Relaxed structures: P-3m1 CaMg2Sb2(0001) on P-3m1 Mg3Sb2(10-11)

4 cells of CaMg2Sb2(0001) on 2 of Mg3Sb2(10-11), with [11-20] along [1-210]; the film is strained by +1.9% and −2.0% in the plane and +0.1% along its normal. The learned potential PET-MAD placed the film on the substrate, for up to three pairs of terminations. DFT then relaxed up to 6 Å on each side of the interface, with the rest of the substrate held and the rest of the film rigid, and the same atoms of each slab alone.

The interface (12 Ca, 66 Mg and 52 Sb atoms), relaxed in r2SCAN+rVV10:
130
Lattice="4.5591 0 0 0 16.4286 0 0 0 60.48" pbc="T T F"
Mg 4.556 1.534 7.755
Mg 2.276 9.749 7.755
Sb 2.276 3.074 8.124
Sb 4.556 11.288 8.124
Mg 4.558 5.121 8.809
Sb 2.277 7.112 8.766
Mg 2.279 13.335 8.809
Sb 4.556 15.327 8.766
Mg 2.276 0.375 9.604
Mg 4.555 8.589 9.604
Mg 2.282 3.335 10.955
Mg 0.002 11.549 10.955
Sb 4.558 4.881 11.681
Sb 2.278 13.095 11.681
Mg 2.284 6.996 11.889
Mg 0.004 15.21 11.889
Sb 2.28 0.794 12.387
Sb 0 9.008 12.387
Mg 0 2.308 13.058
Mg 2.28 10.523 13.058
Mg 0 5.255 14.444
Mg 2.28 13.469 14.444
Sb 2.28 6.769 15.115
Sb 0 14.983 15.115
Mg 2.28 0.623 15.482
Mg 0 8.838 15.482
Sb 0 2.692 15.849
Sb 2.28 10.906 15.849
Mg 2.28 4.206 16.52
Mg 0 12.42 16.52
Mg 2.28 7.153 17.907
Mg 0 15.367 17.907
Sb 2.28 0.453 18.578
Sb 0 8.667 18.578
Mg 0 2.521 18.945
Mg 2.28 10.735 18.945
Sb 2.28 4.589 19.312
Sb 0 12.804 19.312
Mg 0 6.104 19.982
Mg 2.28 14.318 19.982
Mg 2.28 0.836 21.369
Mg 0 9.05 21.369
Sb 0 2.35 22.04
Sb 2.28 10.565 22.04
Mg 2.28 4.419 22.407
Mg 0 12.633 22.407
Sb 0 6.487 22.774
Sb 2.28 14.701 22.774
Mg 2.28 8.002 23.445
Mg 0 16.216 23.445
Mg 0 2.734 24.831
Mg 2.28 10.948 24.831
Sb 2.316 4.248 25.65
Mg 0.126 6.423 25.694
Sb 4.522 12.462 25.65
Mg 2.153 14.637 25.695
Sb 4.53 0.133 26.196
Sb 2.308 8.348 26.196
Mg 2.243 1.616 27.022
Mg 0.036 9.831 27.022
Mg 3.104 4.734 28.349
Mg 3.736 12.948 28.349
Sb 0.857 6.15 29.413
Sb 1.424 14.364 29.413
Sb 3.218 2.16 29.613
Sb 3.623 10.374 29.614
Mg 3.162 7.684 30.269
Mg 3.678 15.899 30.269
Mg 0.936 3.495 30.528
Mg 1.346 11.71 30.528
Mg 0.981 6.187 32.347
Mg 1.299 14.401 32.347
Mg 3.28 2.122 32.483
Mg 3.56 10.336 32.483
Sb 3.288 7.608 33.226
Sb 3.551 15.822 33.226
Sb 1.018 3.521 33.407
Sb 1.263 11.736 33.407
Ca 1.16 0.759 35.177
Ca 3.348 4.919 35.189
Ca 1.12 8.973 35.177
Ca 3.492 13.133 35.19
Sb 3.421 2.156 37.017
Sb 1.12 6.271 37.025
Sb 3.419 10.371 37.018
Sb 1.161 14.486 37.025
Mg 1.14 3.564 37.956
Mg 3.42 7.671 37.956
Mg 1.14 11.778 37.956
Mg 3.42 15.886 37.956
Mg 3.422 2.145 39.932
Mg 1.142 6.253 39.932
Mg 3.422 10.36 39.932
Mg 1.142 14.467 39.932
Sb 1.14 3.548 40.862
Sb 3.42 7.655 40.862
Sb 1.14 11.762 40.862
Sb 3.42 15.869 40.862
Ca 1.14 0.801 42.719
Ca 3.42 4.908 42.719
Ca 1.14 9.015 42.719
Ca 3.42 13.122 42.719
Sb 3.42 2.163 44.576
Sb 1.14 6.271 44.576
Sb 3.42 10.378 44.576
Sb 1.14 14.485 44.576
Mg 1.14 3.564 45.506
Mg 3.42 7.671 45.506
Mg 1.14 11.778 45.506
Mg 3.42 15.886 45.506
Mg 3.422 2.145 47.482
Mg 1.142 6.253 47.482
Mg 3.422 10.36 47.482
Mg 1.142 14.467 47.482
Sb 1.14 3.548 48.411
Sb 3.42 7.655 48.411
Sb 1.14 11.762 48.411
Sb 3.42 15.869 48.411
Ca 1.142 0.81 50.24
Ca 3.422 4.917 50.24
Ca 1.142 9.024 50.24
Ca 3.422 13.131 50.24
Sb 3.418 2.155 52.204
Sb 1.138 6.262 52.204
Sb 3.418 10.37 52.204
Sb 1.138 14.477 52.204
Mg 1.136 3.562 52.796
Mg 3.416 7.669 52.796
Mg 1.136 11.776 52.796
Mg 3.416 15.884 52.796

The strained slab of P-3m1 CaMg2Sb2(0001) alone (12 Ca, 24 Mg and 24 Sb atoms), relaxed in r2SCAN+rVV10:
60
Lattice="4.5591 0 0 0 16.4286 0 0 0 33.6" pbc="T T F"
Mg 3.417 2.16 6.725
Mg 1.139 6.268 6.726
Mg 3.419 10.373 6.724
Mg 1.137 14.484 6.727
Sb 1.138 3.565 7.32
Sb 3.419 7.671 7.32
Sb 1.14 11.778 7.318
Sb 3.418 15.886 7.322
Ca 1.141 0.787 9.281
Ca 3.42 4.894 9.282
Ca 1.143 9.001 9.28
Ca 3.421 13.108 9.28
Sb 3.419 2.161 11.112
Sb 1.139 6.267 11.113
Sb 3.421 10.374 11.112
Sb 1.14 14.481 11.112
Mg 1.139 3.564 12.037
Mg 3.418 7.671 12.037
Mg 1.139 11.778 12.037
Mg 3.418 15.886 12.037
Mg 3.42 2.146 14.013
Mg 1.141 6.253 14.013
Mg 3.42 10.36 14.013
Mg 1.141 14.467 14.013
Sb 1.139 3.548 14.942
Sb 3.418 7.655 14.942
Sb 1.139 11.762 14.942
Sb 3.418 15.87 14.942
Ca 1.139 0.801 16.799
Ca 3.418 4.908 16.799
Ca 1.139 9.015 16.799
Ca 3.418 13.122 16.799
Sb 3.419 2.164 18.657
Sb 1.139 6.271 18.657
Sb 3.419 10.378 18.657
Sb 1.139 14.485 18.657
Mg 1.139 3.564 19.586
Mg 3.418 7.671 19.586
Mg 1.139 11.778 19.586
Mg 3.418 15.886 19.586
Mg 3.42 2.146 21.562
Mg 1.141 6.253 21.562
Mg 3.42 10.36 21.562
Mg 1.141 14.467 21.562
Sb 1.139 3.548 22.491
Sb 3.418 7.655 22.491
Sb 1.139 11.762 22.491
Sb 3.418 15.87 22.491
Ca 1.141 0.81 24.32
Ca 3.42 4.917 24.32
Ca 1.141 9.024 24.32
Ca 3.42 13.131 24.32
Sb 3.416 2.155 26.285
Sb 1.137 6.263 26.285
Sb 3.416 10.37 26.285
Sb 1.137 14.477 26.285
Mg 1.135 3.562 26.876
Mg 3.414 7.67 26.876
Mg 1.135 11.777 26.876
Mg 3.414 15.884 26.876
